Relaxed structures from a DFT study of SiCH3 adsorbed on Si-terminated IrSi(011) (axes b < a < c)

They can include metastable forms and reference structures, such as a clean host or a free molecule. Learned potentials proposed many of the starting structures, and made any amorphous part.

A slab (CH3Ir48Si49), relaxed in rev-vdW-DF2 with the first 48 atoms held:
101
Lattice="13.176 0 0 -5.5698 11.9409 0 0 0 25" pbc="T T F"
Si 6.923 2.416 6
Si -0.296 2.818 6
Si 2.237 5.401 6
Si 8.194 5.803 6
Si -2.449 8.386 6
Si 3.507 8.788 6
Si 6.04 11.371 6
Si -1.179 11.774 6
Ir 0.398 0.6 6.788
Ir 4.62 2.107 6.788
Ir 8.888 3.585 6.788
Ir -0.066 5.092 6.788
Ir 4.201 6.571 6.788
Ir 8.423 8.078 6.788
Ir -0.485 9.556 6.788
Ir 3.737 11.063 6.788
Ir 6.696 0.194 7.05
Ir 10.963 1.672 7.05
Ir 2.009 3.179 7.05
Ir 6.277 4.657 7.05
Ir -2.677 6.164 7.05
Ir 1.59 7.643 7.05
Ir 5.812 9.15 7.05
Ir -3.096 10.628 7.05
Si 2.703 0.961 7.837
Si 8.66 1.364 7.837
Si 11.193 3.947 7.837
Si 3.973 4.349 7.837
Si 6.506 6.932 7.837
Si -0.713 7.334 7.837
Si 1.82 9.917 7.837
Si 7.777 10.319 7.837
Si 12.434 0.724 8.916
Si 5.215 1.126 8.916
Si 7.747 3.709 8.916
Si 0.528 4.111 8.916
Si 3.061 6.694 8.916
Si 9.018 7.096 8.916
Si -1.625 9.68 8.916
Si 4.331 10.082 8.916
Ir 10.131 0.415 9.704
Ir 1.222 1.894 9.704
Ir 5.444 3.401 9.704
Ir 9.712 4.879 9.704
Ir 0.758 6.386 9.704
Ir 5.025 7.864 9.704
Ir -3.929 9.371 9.704
Ir 0.339 10.849 9.704
Ir 7.529 1.511 9.921
Ir 2.847 4.475 9.95
Ir 7.113 5.963 9.919
Ir -1.833 7.482 9.925
Ir 6.644 10.465 9.92
Ir -2.259 11.936 9.915
Ir -1.359 3.015 9.951
Ir 2.428 8.956 9.954
Si 3.533 2.257 10.743
Si 7.321 8.247 10.744
Si -4.548 11.616 10.749
Si 9.518 2.657 10.758
Si -1.173 5.273 10.783
Si 4.816 5.642 10.771
Si 0.142 8.635 10.774
Si 2.626 11.245 10.759
Si 1.509 5.53 11.741
Si 0.16 2.185 11.892
Si 6.169 2.528 11.872
Si 8.614 5.146 11.881
Si 3.913 8.111 11.918
Si -3.211 8.489 11.885
Si -0.743 11.145 11.882
Si 5.273 11.492 11.881
Ir 6.866 0.331 12.628
Ir 11.023 1.905 12.625
Ir 6.284 4.898 12.594
Ir -2.495 6.263 12.614
Ir 5.971 9.256 12.588
Ir -3.054 10.836 12.602
Ir 1.63 7.809 12.711
Ir 4.2 1.39 12.83
Ir 8.393 2.914 12.819
Ir 2.139 3.31 12.804
Ir 8.02 7.336 12.805
Ir -0.977 8.907 12.828
Ir 3.335 10.336 12.81
Ir 7.505 11.858 12.808
Ir -0.394 4.394 12.952
Ir 3.666 5.853 13.022
Si 9.132 0.677 13.421
Si 4.506 3.626 13.449
Si 10.376 4.069 13.448
Si 8.234 9.623 13.401
Si 1.006 10.058 13.437
Si 1.87 1.054 13.474
Si -0.314 6.714 13.469
Si 5.685 7.069 13.466
Si 1.656 5.161 14.276
C 1.574 5.196 16.155
H 0.657 4.698 16.5
H 1.59 6.232 16.52
H 2.45 4.662 16.553

A slab (CH3Ir48Si49), relaxed in rev-vdW-DF2 with the first 48 atoms held:
101
Lattice="13.176 0 0 -5.5698 11.9409 0 0 0 25" pbc="T T F"
Si 6.923 2.416 6
Si -0.296 2.818 6
Si 2.237 5.401 6
Si 8.194 5.803 6
Si -2.449 8.386 6
Si 3.507 8.788 6
Si 6.04 11.371 6
Si -1.179 11.774 6
Ir 0.398 0.6 6.788
Ir 4.62 2.107 6.788
Ir 8.888 3.585 6.788
Ir -0.066 5.092 6.788
Ir 4.201 6.571 6.788
Ir 8.423 8.078 6.788
Ir -0.485 9.556 6.788
Ir 3.737 11.063 6.788
Ir 6.696 0.194 7.05
Ir 10.963 1.672 7.05
Ir 2.009 3.179 7.05
Ir 6.277 4.657 7.05
Ir -2.677 6.164 7.05
Ir 1.59 7.643 7.05
Ir 5.812 9.15 7.05
Ir -3.096 10.628 7.05
Si 2.703 0.961 7.837
Si 8.66 1.364 7.837
Si 11.193 3.947 7.837
Si 3.973 4.349 7.837
Si 6.506 6.932 7.837
Si -0.713 7.334 7.837
Si 1.82 9.917 7.837
Si 7.777 10.319 7.837
Si 12.434 0.724 8.916
Si 5.215 1.126 8.916
Si 7.747 3.709 8.916
Si 0.528 4.111 8.916
Si 3.061 6.694 8.916
Si 9.018 7.096 8.916
Si -1.625 9.68 8.916
Si 4.331 10.082 8.916
Ir 10.131 0.415 9.704
Ir 1.222 1.894 9.704
Ir 5.444 3.401 9.704
Ir 9.712 4.879 9.704
Ir 0.758 6.386 9.704
Ir 5.025 7.864 9.704
Ir -3.929 9.371 9.704
Ir 0.339 10.849 9.704
Ir 7.526 1.505 9.916
Ir -1.376 2.976 9.919
Ir 2.84 4.493 9.915
Ir 7.11 5.949 9.909
Ir -1.842 7.483 9.918
Ir 2.427 8.959 9.929
Ir 6.643 10.464 9.889
Ir -2.258 11.931 9.918
Si 3.516 2.276 10.743
Si -1.175 5.263 10.735
Si 7.34 8.228 10.703
Si -4.55 11.603 10.735
Si 9.505 2.651 10.752
Si 4.837 5.625 10.752
Si 0.139 8.613 10.763
Si 2.648 11.219 10.758
Si 3.89 8.08 11.846
Si 0.111 2.147 11.883
Si 6.148 2.503 11.891
Si 8.567 5.129 11.896
Si 1.437 5.483 11.879
Si -3.271 8.455 11.89
Si -0.774 11.083 11.884
Si 5.22 11.484 11.86
Ir 5.922 9.296 12.46
Ir 6.897 0.247 12.556
Ir 10.978 1.844 12.613
Ir 2.168 3.263 12.594
Ir 6.271 4.836 12.63
Ir -2.547 6.259 12.567
Ir 1.596 7.813 12.622
Ir -3.09 10.788 12.597
Ir 4.212 1.329 12.788
Ir 8.377 2.871 12.815
Ir -0.504 4.328 12.795
Ir 3.668 5.86 12.756
Ir 7.909 7.308 12.793
Ir -1.014 8.847 12.819
Ir 7.482 11.838 12.784
Ir 3.319 10.251 13.078
Si 1.861 1.046 13.396
Si 4.41 3.621 13.425
Si 10.342 4.051 13.416
Si -0.291 6.605 13.421
Si 8.179 9.581 13.391
Si 9.108 0.647 13.47
Si 0.962 9.997 13.454
Si 5.589 7.037 13.664
Si 4.806 9.093 14.585
H 5.586 10.925 16.07
C 5.415 9.845 16.201
H 6.355 9.361 16.507
H 4.671 9.697 16.998

A slab (CH3Ir48Si49), relaxed in rev-vdW-DF2 with the first 48 atoms held:
101
Lattice="13.176 0 0 -5.5698 11.9409 0 0 0 25" pbc="T T F"
Si 6.923 2.416 6
Si -0.296 2.818 6
Si 2.237 5.401 6
Si 8.194 5.803 6
Si -2.449 8.386 6
Si 3.507 8.788 6
Si 6.04 11.371 6
Si -1.179 11.774 6
Ir 0.398 0.6 6.788
Ir 4.62 2.107 6.788
Ir 8.888 3.585 6.788
Ir -0.066 5.092 6.788
Ir 4.201 6.571 6.788
Ir 8.423 8.078 6.788
Ir -0.485 9.556 6.788
Ir 3.737 11.063 6.788
Ir 6.696 0.194 7.05
Ir 10.963 1.672 7.05
Ir 2.009 3.179 7.05
Ir 6.277 4.657 7.05
Ir -2.677 6.164 7.05
Ir 1.59 7.643 7.05
Ir 5.812 9.15 7.05
Ir -3.096 10.628 7.05
Si 2.703 0.961 7.837
Si 8.66 1.364 7.837
Si 11.193 3.947 7.837
Si 3.973 4.349 7.837
Si 6.506 6.932 7.837
Si -0.713 7.334 7.837
Si 1.82 9.917 7.837
Si 7.777 10.319 7.837
Si 12.434 0.724 8.916
Si 5.215 1.126 8.916
Si 7.747 3.709 8.916
Si 0.528 4.111 8.916
Si 3.061 6.694 8.916
Si 9.018 7.096 8.916
Si -1.625 9.68 8.916
Si 4.331 10.082 8.916
Ir 10.131 0.415 9.704
Ir 1.222 1.894 9.704
Ir 5.444 3.401 9.704
Ir 9.712 4.879 9.704
Ir 0.758 6.386 9.704
Ir 5.025 7.864 9.704
Ir -3.929 9.371 9.704
Ir 0.339 10.849 9.704
Ir 7.52 1.499 9.905
Ir -1.378 2.979 9.921
Ir 7.12 5.96 9.904
Ir -1.848 7.476 9.913
Ir 2.424 8.941 9.918
Ir 6.641 10.459 9.918
Ir -2.26 11.938 9.922
Ir 2.842 4.5 9.951
Si 3.533 2.276 10.739
Si 9.496 2.65 10.733
Si -1.186 5.26 10.736
Si 4.851 5.622 10.699
Si 7.313 8.241 10.732
Si 2.631 11.223 10.733
Si -4.554 11.606 10.742
Si 0.131 8.621 10.752
Si 1.41 5.48 11.842
Si 0.065 2.12 11.872
Si 6.094 2.473 11.862
Si 8.581 5.105 11.866
Si 3.873 8.07 11.89
Si -3.257 8.452 11.881
Si -0.798 11.077 11.881
Si 5.234 11.426 11.88
Ir 6.262 4.803 12.533
Ir 6.826 0.267 12.565
Ir 10.947 1.831 12.581
Ir 2.063 3.224 12.595
Ir -2.557 6.24 12.58
Ir 1.577 7.803 12.62
Ir 5.928 9.195 12.569
Ir -3.105 10.786 12.599
Ir 4.177 1.335 12.782
Ir 8.342 2.865 12.785
Ir -0.524 4.331 12.807
Ir 3.651 5.806 12.795
Ir 7.966 7.288 12.784
Ir -1.025 8.843 12.804
Ir 3.294 10.282 12.793
Ir 7.466 11.812 12.792
Si 9.075 0.622 13.407
Si 1.846 1.022 13.422
Si 10.317 4.024 13.416
Si -0.314 6.606 13.413
Si 5.632 6.966 13.439
Si 8.184 9.564 13.399
Si 0.957 10.002 13.418
Si 4.691 3.49 13.782
Si 2.668 4.452 14.496
H 0.966 5.225 16.113
C 1.924 4.692 16.195
H 1.742 3.71 16.657
H 2.61 5.273 16.827
